Relaxed surfaces of YN3Zr2 (P4/nmm)

Miller indices refer to the conventional cell with roughly a = 3.3 Å, c = 14.0 Å. A slab's termination, or an adsorbate's site, needn't be the most stable one. Unless it was free, the lattice is the bulk crystal's, which may come from another functional.

A (001) slab (6 N, 2 Y and 4 Zr atoms), relaxed in r2SCAN:
12
Lattice="3.3134 0 0 0 3.3134 0 0 0 26.8712" pbc="T T F"
Y 2.485 2.485 7.68
N 0.828 0.828 7.769
Zr 0.828 0.828 10.027
N 2.485 2.485 9.997
N 0.828 0.828 12.291
Zr 2.485 2.485 12.313
Zr 0.828 0.828 14.558
N 2.485 2.485 14.581
Zr 2.485 2.485 16.844
N 0.828 0.828 16.874
N 2.485 2.485 19.102
Y 0.828 0.828 19.191

A (110) slab (30 N, 10 Y and 20 Zr atoms), relaxed in r2SCAN:
60
Lattice="4.6858 0 0 0 14.031 0 0 0 24.6716" pbc="T T F"
Y 0 1.298 7.518
N 2.343 1.377 7.548
N 0 12.654 7.548
Y 2.343 12.733 7.518
N 0 3.648 7.718
N 2.343 5.868 7.699
N 0 8.163 7.699
N 2.343 10.383 7.718
Zr 2.343 3.648 7.84
Zr 0 10.383 7.84
Zr 0 5.907 7.893
Zr 2.343 8.124 7.893
Y 2.343 1.192 9.932
N 0 1.267 9.873
Y 0 12.839 9.932
N 2.343 12.764 9.873
Zr 0 3.557 10.03
N 2.343 3.579 10.007
N 0 10.452 10.007
Zr 2.343 10.474 10.03
N 0 5.855 10.062
Zr 2.343 5.877 10.064
Zr 0 8.154 10.064
N 2.343 8.176 10.062
Y 0 1.208 12.336
N 2.343 1.25 12.336
N 0 3.573 12.336
Zr 2.343 3.551 12.336
Zr 0 5.869 12.336
N 2.343 5.86 12.336
N 0 8.171 12.336
Zr 2.343 8.162 12.336
Zr 0 10.48 12.336
N 2.343 10.458 12.336
N 0 12.781 12.336
Y 2.343 12.823 12.336
Zr 0 3.557 14.641
N 0 5.855 14.61
Zr 2.343 5.877 14.608
Zr 0 8.154 14.608
N 2.343 8.176 14.61
Zr 2.343 10.474 14.641
Y 2.343 1.192 14.739
N 2.343 3.579 14.665
N 0 10.452 14.665
Y 0 12.839 14.739
N 0 1.267 14.798
N 2.343 12.764 14.798
Zr 2.343 3.648 16.831
Zr 0 5.907 16.779
Zr 2.343 8.124 16.779
Zr 0 10.383 16.831
N 0 3.648 16.953
N 2.343 5.868 16.972
N 0 8.163 16.972
N 2.343 10.383 16.953
N 2.343 1.377 17.124
N 0 12.654 17.124
Y 0 1.298 17.153
Y 2.343 12.733 17.153
